Relaxed point defects in AgCu2SbTe4 (I-42m)

Each is one defect in a periodic cell, named by the atoms that it adds and removes. Nearby atoms may have rearranged, and its site needn't be the most stable one. Unless it was free, the lattice is the bulk crystal's, which may come from another functional.

One interstitial Si atom (Ag8Cu16Sb8SiTe32), relaxed in r2SCAN+rVV10 with the lattice free:
65
Lattice="-12.3501 0.099 0.0234 6.1026 6.1485 12.1906 -0.2439 24.746 24.4282" pbc="T T T"
Te -4.799 1.648 1.663
Te -11.126 1.637 2.221
Cu -0.485 3.204 3.322
Ag -9.298 3.241 6.058
Ag -4.229 4.23 7.28
Te -1.481 4.569 7.849
Te -7.742 4.679 7.813
Te -4.679 7.742 7.813
Te -10.717 7.742 7.888
Cu -3.139 6.114 9.089
Cu 3.088 6.046 9.223
Cu -6.145 9.262 9.246
Te -1.515 7.726 10.292
Te -7.738 7.738 10.546
Ag -0.021 6.184 12.037
Sb -3.166 9.021 12.176
Sb -9.37 9.37 12.197
Te -1.74 10.851 13.811
Te -7.895 11.047 13.877
Te -4.951 14.01 13.858
Cu -3.404 12.369 15.071
Cu -0.162 9.411 15.22
Cu 2.841 12.414 15.221
Cu -6.241 15.6 15.419
Te -1.701 13.952 16.21
Te -4.839 10.877 16.589
Te -7.918 14.04 16.555
Te 1.437 10.814 16.688
Te -4.457 16.708 16.847
Sb -0.266 12.517 18.155
Ag 2.862 15.447 18.248
Sb -6.17 18.422 18.158
Sb -6.32 12.501 18.317
Ag -2.832 15.083 18.403
Te -7.819 16.999 19.941
Te -4.747 20.07 19.941
Te -1.639 16.866 20.079
Te -10.915 20.079 20.086
Cu -6.199 15.514 21.217
Cu -3.263 18.451 21.217
Cu -9.309 18.519 21.333
Cu -6.268 21.56 21.333
Te -1.722 20.014 22.506
Te 1.515 16.954 22.729
Te -4.84 17.091 22.668
Te -7.878 20.129 22.658
Ag -0.18 18.52 24.251
Ag -6.356 18.607 24.397
Sb -9.473 21.725 24.409
Sb -3.017 21.665 24.39
Ag -0.26 24.763 24.597
Te -4.847 20.239 26.026
Te -8.006 23.45 26.072
Te -1.781 23.523 26.625
Cu -6.365 21.902 27.286
Cu 2.754 24.641 27.61
Cu -3.447 25.232 27.75
Si -1.025 25.528 28.106
Te -4.873 23.338 28.804
Te -8.036 26.417 28.769
Te -2.605 27.107 29.319
Sb 5.853 24.72 30.507
Cu -6.358 27.885 33.518
Te 1.301 29.235 34.944
Te -5.009 29.511 35.022
